Relaxed structures: Pm-3m ZrRh3(111) on P63/mmc La(0001)

3 cells of ZrRh3(111) on 7 of La(0001), with [11-2] along [5-4-10]; the film is strained by +3.3% and +3.3% in the plane and −1.8% along its normal. The learned potential PET-MAD placed the film on the substrate, for up to three pairs of terminations. DFT then relaxed up to 6 Å on each side of the interface, with the rest of the substrate held and the rest of the film rigid, and the same atoms of each slab alone.

The interface (28 La, 54 Rh and 18 Zr atoms), relaxed in r2SCAN+rVV10:
100
Lattice="-1.8751 9.7435 0 -7.5005 -6.4957 0 0 0 35.84" pbc="T T F"
La -7.496 -4.337 6.869
La -5.621 -1.089 6.869
La -1.871 -1.089 6.869
La -7.496 2.159 6.869
La -3.746 2.159 6.869
La -5.621 5.407 6.869
La -1.871 5.407 6.869
La -5.613 -3.259 9.637
La -7.489 -0.012 9.637
La -3.738 -0.012 9.637
La -9.364 3.236 9.637
La -5.613 3.236 9.637
La -1.863 3.236 9.637
La -3.738 6.484 9.637
La -7.361 -4.229 12.57
La -5.514 -0.931 12.691
La -1.758 -0.914 12.686
La -5.551 5.497 12.652
La -1.797 5.49 12.694
La -3.635 2.237 12.802
La -7.403 2.215 12.92
La -3.705 -2.032 15.333
La -3.912 4.451 15.777
La -7.48 4.584 15.804
La -2.107 7.375 15.779
La -7.424 -1.907 15.876
La -1.616 0.894 15.873
La -5.303 1.16 15.951
Rh -3.163 8.114 18.037
Rh -6.836 -2.808 18.133
Rh -5.995 -0.12 18.118
Rh -3.136 0.451 18.072
Rh -0.297 1.025 18.118
Rh -5.022 2.708 18.104
Rh -4.066 5.402 18.075
Rh -1.246 5.879 18.086
Rh -6.831 4.826 18.158
Zr -7.814 2.1 18.396
Zr -2.173 3.189 18.43
Zr -4.074 -2.187 18.456
Zr -6.58 -4.391 20.43
Rh -5.66 -1.662 20.436
Rh -2.768 -1.113 20.417
Rh -7.498 0.463 20.403
Zr -4.691 1.031 20.358
Rh -1.883 1.543 20.412
Rh -6.55 3.199 20.404
Rh -3.767 3.745 20.399
Rh -0.921 4.284 20.417
Rh -5.612 5.872 20.425
Zr -2.795 6.453 20.369
Rh -1.9 9.147 20.399
Rh -5.315 -3.305 22.625
Rh -4.374 -0.586 22.614
Rh -6.241 1.57 22.61
Rh -3.451 2.107 22.615
Rh -0.625 2.652 22.625
Rh -8.13 3.734 22.627
Rh -2.51 4.828 22.618
Rh -4.364 6.975 22.612
Rh -1.571 7.521 22.618
Zr -7.194 -1.131 22.665
Zr -1.565 -0.052 22.663
Zr -5.311 4.271 22.66
Rh -6.873 -2.763 24.837
Zr -4.06 -2.221 24.837
Rh -5.935 -0.056 24.837
Rh -3.122 0.485 24.837
Rh -0.31 1.027 24.837
Zr -7.81 2.109 24.837
Rh -4.997 2.65 24.837
Zr -2.185 3.192 24.837
Rh -6.873 4.816 24.837
Rh -4.06 5.357 24.837
Rh -1.247 5.898 24.837
Rh -3.122 8.064 24.837
Zr -6.566 -4.385 27.062
Rh -5.634 -1.676 27.061
Rh -2.803 -1.131 27.062
Rh -7.496 0.475 27.062
Zr -4.691 1.027 27.062
Rh -1.871 1.557 27.062
Rh -6.554 3.2 27.062
Rh -3.759 3.737 27.061
Rh -0.928 4.282 27.062
Rh -5.621 5.888 27.062
Zr -2.816 6.441 27.062
Rh -1.884 9.15 27.061
Rh -5.32 -3.311 29.209
Zr -7.182 -1.141 29.164
Rh -4.377 -0.584 29.208
Zr -1.557 -0.058 29.164
Rh -6.233 1.564 29.21
Rh -3.445 2.102 29.209
Rh -0.608 2.647 29.21
Rh -8.127 3.747 29.208
Zr -5.307 4.273 29.164
Rh -2.502 4.829 29.208
Rh -4.358 6.977 29.21
Rh -1.57 7.515 29.209

The strained slab of Pm-3m ZrRh3(111) alone (54 Rh and 18 Zr atoms), relaxed in r2SCAN+rVV10:
72
Lattice="-1.8751 9.7435 0 -7.5005 -6.4957 0 0 0 24" pbc="T T F"
Rh -7.389 -3.256 6.519
Rh -6.445 -0.531 6.519
Rh -3.648 0.005 6.529
Rh -0.82 0.552 6.519
Rh -5.514 2.157 6.519
Rh -7.398 4.336 6.529
Rh -4.57 4.882 6.519
Rh -1.773 5.418 6.529
Rh -3.639 7.57 6.519
Zr -4.57 -2.707 6.575
Zr -8.321 1.624 6.575
Zr -2.695 2.706 6.575
Zr -7.078 -4.868 8.662
Rh -6.11 -2.172 8.661
Rh -3.336 -1.632 8.663
Rh -8.015 0.017 8.663
Zr -5.203 0.545 8.662
Rh -2.389 1.1 8.663
Rh -7.086 2.698 8.663
Rh -4.235 3.24 8.661
Rh -1.461 3.781 8.663
Rh -6.14 5.43 8.663
Zr -3.328 5.958 8.662
Rh -2.36 8.654 8.661
Rh -5.825 -3.787 10.883
Zr -7.704 -1.621 10.922
Rh -4.887 -1.08 10.883
Zr -2.078 -0.538 10.922
Rh -6.772 1.088 10.882
Rh -3.95 1.625 10.883
Rh -1.147 2.171 10.882
Rh -8.638 3.25 10.883
Zr -5.828 3.792 10.922
Rh -3.012 4.333 10.883
Rh -4.897 6.501 10.882
Rh -2.075 7.039 10.883
Rh -7.385 -3.247 13.102
Zr -4.572 -2.705 13.102
Rh -6.447 -0.54 13.102
Rh -3.634 0.001 13.102
Rh -0.822 0.542 13.102
Zr -8.322 1.625 13.102
Rh -5.51 2.166 13.102
Zr -2.697 2.708 13.102
Rh -7.385 4.332 13.102
Rh -4.572 4.873 13.102
Rh -1.759 5.414 13.102
Rh -3.634 7.579 13.102
Zr -7.078 -4.87 15.327
Rh -6.146 -2.16 15.325
Rh -3.315 -1.615 15.327
Rh -8.008 -0.01 15.327
Zr -5.203 0.543 15.327
Rh -2.383 1.073 15.327
Rh -7.066 2.716 15.327
Rh -4.271 3.253 15.325
Rh -1.44 3.798 15.327
Rh -6.133 5.404 15.327
Zr -3.328 5.956 15.327
Rh -2.396 8.666 15.325
Zr -7.694 -1.625 17.429
Zr -2.069 -0.542 17.429
Zr -5.819 3.788 17.429
Rh -5.832 -3.795 17.474
Rh -4.889 -1.068 17.473
Rh -6.745 1.08 17.475
Rh -3.957 1.618 17.474
Rh -1.12 2.163 17.475
Rh -8.639 3.263 17.473
Rh -3.014 4.345 17.473
Rh -4.87 6.493 17.475
Rh -2.082 7.031 17.474
